Relaxed structures: P21/m NbSe3(10-2) on R-3m RbNdS2(0001)

2 cells of NbSe3(10-2) on 10 of RbNdS2(0001), with [010] along [1-100]; the film is strained by +3.9% and −1.6% in the plane and −0.5% along its normal. The learned potential PET-MAD placed the film on the substrate, for up to three pairs of terminations. DFT then relaxed up to 6 Å on each side of the interface, with the rest of the substrate held and the rest of the film rigid, and the same atoms of each slab alone.

The interface (24 Nb, 30 Nd, 30 Rb, 60 S and 72 Se atoms), relaxed in r2SCAN+rVV10:
216
Lattice="-6.2937 -3.6337 0 10.4895 -18.1684 0 0 0 51.84" pbc="T T F"
Rb 6.263 -18.185 6.631
Rb 4.165 -14.551 6.631
Rb 2.067 -10.918 6.631
Rb -0.031 -7.284 6.631
Rb -2.129 -3.65 6.631
S 8.363 -19.393 8.621
S 6.265 -15.76 8.621
S 4.167 -12.126 8.621
S 2.069 -8.492 8.621
S -0.029 -4.859 8.621
S 4.21 -19.369 8.67
S 2.112 -15.735 8.67
S 0.014 -12.101 8.67
S -2.084 -8.468 8.67
S -4.182 -4.834 8.67
Nd 6.274 -20.599 10.248
Nd 4.176 -16.965 10.248
Nd 8.402 -16.949 10.175
Nd 2.078 -13.331 10.248
Nd 6.304 -13.315 10.175
Nd -0.02 -9.697 10.248
Nd 4.206 -9.681 10.175
Nd -2.118 -6.064 10.248
Nd 2.108 -6.048 10.175
Nd 0.011 -2.414 10.175
S 6.311 -18.154 11.79
S 4.213 -14.521 11.79
S 8.368 -14.546 11.788
S 2.115 -10.887 11.79
S 6.27 -10.912 11.788
S 0.018 -7.253 11.79
S 4.172 -7.279 11.788
S -2.08 -3.62 11.79
S 2.074 -3.645 11.788
S -0.024 -0.011 11.788
Rb 4.196 -19.38 14.044
Rb 2.098 -15.746 14.044
Rb 6.294 -15.746 14.044
Rb 0 -12.112 14.044
Rb 4.196 -12.112 14.044
Rb -2.098 -8.479 14.044
Rb 2.098 -8.479 14.044
Rb -4.196 -4.845 14.044
Rb 0 -4.845 14.044
Rb -2.098 -1.211 14.044
S 4.196 -16.957 16.337
S 8.392 -16.957 16.337
S 2.098 -13.323 16.337
S 6.294 -13.323 16.337
S 0 -9.69 16.337
S 4.196 -9.69 16.337
S -2.098 -6.056 16.337
S 2.098 -6.056 16.337
S -4.196 -2.422 16.337
S 0 -2.422 16.337
Nd 6.294 -18.168 17.863
Nd 4.196 -14.535 17.863
Nd 8.392 -14.535 17.863
Nd 2.098 -10.901 17.863
Nd 6.294 -10.901 17.863
Nd 0 -7.267 17.863
Nd 4.196 -7.267 17.863
Nd -2.098 -3.634 17.863
Nd 2.098 -3.634 17.863
Nd 0 0 17.863
S 4.196 -19.38 19.389
S 2.098 -15.746 19.389
S 6.294 -15.746 19.389
S 0 -12.112 19.389
S 4.196 -12.112 19.389
S -2.098 -8.479 19.389
S 2.098 -8.479 19.389
S -4.196 -4.845 19.389
S 0 -4.845 19.389
S -2.098 -1.211 19.389
Rb 4.196 -16.957 21.682
Rb 8.392 -16.957 21.682
Rb 2.098 -13.323 21.682
Rb 6.294 -13.323 21.682
Rb 0 -9.69 21.682
Rb 4.196 -9.69 21.682
Rb -2.098 -6.056 21.682
Rb 2.098 -6.056 21.682
Rb -4.196 -2.422 21.682
Rb 0 -2.422 21.682
S -2.086 -10.913 23.933
S 2.075 -10.943 23.945
S -0.023 -7.275 23.914
S -4.187 -7.244 23.934
S -2.113 -3.632 23.934
S 4.213 -21.767 23.964
S 2.108 -18.153 23.996
S 6.259 -18.163 23.961
S 0.012 -14.554 23.983
S 4.167 -14.556 23.98
Nd 2.1 -8.484 25.426
Nd 0.018 -4.844 25.444
Nd 8.402 -19.353 25.452
Nd 6.297 -15.739 25.511
Nd -0.043 -12.152 25.519
Nd 4.191 -12.115 25.499
Nd -2.13 -8.49 25.489
Nd -4.203 -4.845 25.511
Nd 4.166 -19.374 25.566
Nd 2.08 -15.763 25.584
S -0.015 -9.684 26.915
S 2.075 -6.08 26.927
S -0.002 -2.425 26.923
S 6.315 -20.563 26.989
S 8.363 -16.984 27.002
S 2.097 -13.314 27.049
S 6.259 -13.335 27.004
S 4.127 -9.705 26.985
S -2.055 -6.066 26.976
S 4.229 -16.933 27.089
Rb -2.055 -3.605 28.94
Rb 1.857 -10.871 29.053
Rb 0.141 -7.402 29.07
Rb 6.344 -18.229 29.163
Rb 4.241 -14.414 29.178
Se -2.505 -6.431 30.97
Se 0.688 -4.584 30.969
Se 4.511 -11.146 31.155
Se -0.517 -2.53 31.841
Se -3.693 -4.34 31.854
Se 1.696 -13.592 31.979
Se -0.001 -10.636 32.345
Se 3.02 -8.63 32.383
Se -2.985 -9.135 32.713
Se 0.144 -7.32 32.718
Nb -4.364 -6.768 32.792
Nb -1.234 -4.96 32.78
Nb 2.612 -11.153 32.897
Nb 5.435 -9.501 32.862
Se 5.622 -20.445 32.978
Se 8.765 -18.635 32.983
Se 1.458 -13.172 34.283
Se 4.37 -18.277 34.363
Se 7.514 -16.46 34.366
Nb -0.972 -9.001 34.477
Nb 2.162 -7.157 34.53
Se 4.509 -11.165 34.564
Se -2.395 -6.56 34.584
Se 0.747 -4.735 34.58
Se 1.425 -16.82 34.724
Se 4.586 -14.999 34.724
Se -5.31 -5.147 34.779
Se -2.163 -3.333 34.776
Nb 3.761 -20.864 34.854
Nb 6.913 -19.048 34.859
Se -1.609 -11.565 35.015
Se 1.581 -9.72 35.028
Nb 3.483 -16.739 36.429
Nb 6.633 -14.924 36.434
Se -2.823 -9.398 36.369
Se 0.285 -7.598 36.366
Se 5.79 -20.742 36.58
Se 8.939 -18.925 36.582
Nb -3.331 -4.938 36.575
Nb -0.187 -3.122 36.574
Se 0.971 -16.004 36.924
Se 4.118 -14.187 36.924
Se 2.824 -19.242 37.078
Se 5.971 -17.425 37.078
Se -4.053 -7.337 37.525
Se -0.906 -5.52 37.525
Se 1.067 -12.578 37.887
Se 4.213 -10.761 37.887
Se -5.215 -5.297 38.395
Se -2.068 -3.48 38.395
Se -0.085 -10.543 38.757
Se 3.062 -8.727 38.757
Se 3.51 -16.804 39.201
Se 6.656 -14.987 39.201
Se 5.365 -20.039 39.356
Se 8.512 -18.223 39.356
Se 0.548 -15.302 39.709
Se 3.695 -13.485 39.709
Nb -0.812 -12.938 39.712
Nb 2.335 -11.121 39.712
Nb 2.842 -19.291 39.821
Nb 5.989 -17.474 39.821
Se -1.277 -8.494 39.886
Se 1.869 -6.677 39.886
Se -2.548 -6.283 41.112
Se 0.599 -4.466 41.112
Nb 2.575 -15.18 41.433
Nb 5.722 -13.363 41.433
Se 4.888 -19.202 41.527
Se 8.034 -17.385 41.527
Se 1.148 -12.702 41.5
Se 4.294 -10.886 41.5
Se -1.758 -11.291 41.676
Se 1.389 -9.475 41.676
Nb -3.166 -8.852 41.721
Nb -0.019 -7.035 41.721
Se -5.542 -4.733 41.754
Se -2.395 -2.917 41.754
Se 1.963 -17.756 41.887
Se 5.11 -15.939 41.887
Se 0.696 -15.558 43.249
Se 3.842 -13.741 43.249
Nb -3.318 -4.952 43.218
Nb -0.171 -3.135 43.218
Nb 0.202 -11.053 43.46
Nb 3.349 -9.236 43.46
Se -1.158 -8.702 43.488
Se 1.989 -6.885 43.488
Se -4.04 -7.335 43.964
Se -0.893 -5.518 43.964
Se -5.786 -4.321 44.055
Se -2.639 -2.504 44.055
Se -0.524 -13.427 44.471
Se 2.623 -11.61 44.471
Se -1.688 -11.416 45.294
Se 1.459 -9.599 45.294

The strained slab of P21/m NbSe3(10-2) alone (24 Nb and 72 Se atoms), relaxed in r2SCAN+rVV10:
96
Lattice="-6.2937 -3.6337 0 10.4895 -18.1684 0 0 0 28" pbc="T T F"
Se -2.488 -6.457 6.831
Se 0.658 -4.639 6.833
Se 4.364 -11.061 6.997
Se -3.66 -4.426 7.64
Se -0.512 -2.611 7.639
Se 1.615 -13.567 7.827
Se -0.083 -10.624 8.251
Se 2.955 -8.619 8.292
Se -3.019 -9.157 8.599
Se 0.116 -7.348 8.6
Nb -4.383 -6.801 8.646
Nb -1.242 -4.988 8.647
Nb 2.508 -11.146 8.739
Nb 5.367 -9.496 8.739
Se 5.606 -20.468 8.866
Se 8.753 -18.651 8.867
Se 1.405 -13.2 10.133
Se 4.338 -18.27 10.23
Se 7.485 -16.454 10.231
Se 4.444 -11.198 10.396
Nb -1.015 -9.012 10.373
Nb 2.117 -7.166 10.432
Se -2.424 -6.568 10.45
Se 0.718 -4.742 10.454
Se 1.401 -16.823 10.584
Se 4.557 -15 10.584
Se -5.333 -5.153 10.624
Se -2.188 -3.338 10.624
Nb 3.734 -20.859 10.697
Nb 6.881 -19.042 10.697
Se -1.66 -11.579 10.903
Se 1.532 -9.736 10.903
Nb 3.451 -16.728 12.289
Nb 6.598 -14.912 12.291
Se -2.866 -9.395 12.261
Se 0.242 -7.601 12.259
Se 5.763 -20.739 12.434
Se 8.909 -18.922 12.434
Nb -3.361 -4.935 12.431
Nb -0.216 -3.116 12.432
Se 0.94 -15.996 12.781
Se 4.087 -14.179 12.781
Se 2.794 -19.234 12.935
Se 5.941 -17.417 12.935
Se -4.083 -7.329 13.382
Se -0.937 -5.512 13.382
Se 1.036 -12.57 13.743
Se 4.183 -10.754 13.743
Se -5.246 -5.289 14.252
Se -2.099 -3.472 14.252
Se -0.115 -10.536 14.614
Se 3.032 -8.719 14.614
Se 3.479 -16.797 15.057
Se 6.626 -14.98 15.057
Se 5.334 -20.032 15.212
Se 8.481 -18.215 15.212
Se 0.518 -15.294 15.566
Se 3.664 -13.477 15.566
Nb -0.843 -12.93 15.568
Nb 2.304 -11.113 15.568
Nb 2.812 -19.283 15.678
Nb 5.958 -17.466 15.678
Se -1.308 -8.486 15.742
Se 1.839 -6.669 15.742
Se -2.579 -6.275 16.969
Se 0.568 -4.458 16.969
Nb 2.545 -15.172 17.289
Nb 5.691 -13.356 17.289
Se 4.857 -19.194 17.384
Se 8.004 -17.378 17.384
Se 1.117 -12.695 17.357
Se 4.264 -10.878 17.357
Se -1.789 -11.284 17.532
Se 1.358 -9.467 17.532
Nb -3.197 -8.845 17.577
Nb -0.05 -7.028 17.577
Se -5.572 -4.726 17.61
Se -2.426 -2.909 17.61
Se 1.932 -17.748 17.744
Se 5.079 -15.931 17.744
Se 0.665 -15.55 19.106
Se 3.812 -13.734 19.106
Nb -3.349 -4.944 19.075
Nb -0.202 -3.128 19.075
Nb 0.171 -11.045 19.316
Nb 3.318 -9.229 19.316
Se -1.189 -8.694 19.344
Se 1.958 -6.877 19.344
Se -4.07 -7.327 19.82
Se -0.923 -5.51 19.82
Se -5.816 -4.314 19.912
Se -2.669 -2.497 19.912
Se -0.554 -13.419 20.327
Se 2.593 -11.602 20.327
Se -1.718 -11.409 21.151
Se 1.429 -9.592 21.151
